Relaxed crystal structures

Li2PdF6 (P-31m), relaxed in r2SCAN:
{"group": "P-31m", "cell": {"a": 4.893, "c": 4.422}, "sites": [["Pd", "1a", 0, 0, 0], ["Li", "2d", "1/3", "2/3", 0.5], ["F", "6k", 0.3222, 0, 0.2485]]}

Ag2PtF6 (P-3), relaxed in r2SCAN:
{"group": "P-3", "cell": {"a": 5.632, "c": 4.41}, "sites": [["Pt", "1a", 0, 0, 0], ["Ag", "2d", "1/3", "2/3", 0.658], ["F", "6g", 0.2454, -0.0822, 0.2332]]}

Li2PtF6 (P312), relaxed in r2SCAN:
{"group": "P312", "cell": {"a": 5.044, "c": 4.441}, "sites": [["Pt", "1a", 0, 0, 0], ["Li", "1c", "1/3", "2/3", 0], ["Li", "1f", "2/3", "1/3", 0.5], ["F", "6l", 0.3219, -0.0046, 0.238]]}
